Relaxed surfaces of ZnHgAg2Br4 (I-42m)

Miller indices refer to the conventional cell with roughly a = 7.1 Å, c = 9.2 Å. A slab's termination, or an adsorbate's site, needn't be the most stable one. Unless it was free, the lattice is the bulk crystal's, which may come from another functional.

A (110) slab (12 Ag, 24 Br, 6 Hg and 6 Zn atoms), relaxed in r2SCAN with the first 20 atoms held:
48
Lattice="10.1502 0 0 0 9.4891 0 0 0 29.6253" pbc="T T F"
Ag 2.538 2.372 12.275
Ag 7.613 2.372 12.275
Ag 2.538 7.117 12.275
Ag 7.613 7.117 12.275
Br 0 1.423 12.864
Br 5.075 6.167 12.864
Zn 0 0 14.813
Hg 5.075 0 14.813
Br 3.127 3.322 14.813
Br 7.023 3.322 14.813
Hg 0 4.745 14.813
Zn 5.075 4.745 14.813
Br 1.948 8.067 14.813
Br 8.202 8.067 14.813
Br 0 1.423 16.761
Br 5.075 6.167 16.761
Ag 2.538 2.372 17.35
Ag 7.613 2.372 17.35
Ag 2.538 7.117 17.35
Ag 7.613 7.117 17.35
Br 0 5.474 7.492
Br 5.075 1.92 7.677
Ag 3.676 3.906 8.835
Ag 6.474 3.906 8.835
Hg 5.075 6.322 8.898
Hg 0 1.651 9.121
Zn 5.075 0.44 9.678
Zn 0 5.684 9.763
Br 3.109 8.626 9.844
Br 7.041 8.626 9.844
Br 2.024 4.561 10.755
Br 8.127 4.561 10.755
Br 0 7.563 11.252
Br 5.075 2.127 11.449
Br 5.075 2.127 18.176
Br 0 7.563 18.373
Br 2.024 4.561 18.871
Br 8.127 4.561 18.871
Br 3.109 8.626 19.781
Br 7.041 8.626 19.781
Zn 5.075 0.44 19.947
Zn 0 5.684 19.862
Hg 0 1.651 20.505
Hg 5.075 6.322 20.728
Ag 3.676 3.906 20.791
Ag 6.474 3.906 20.791
Br 5.075 1.92 21.948
Br 0 5.474 22.133
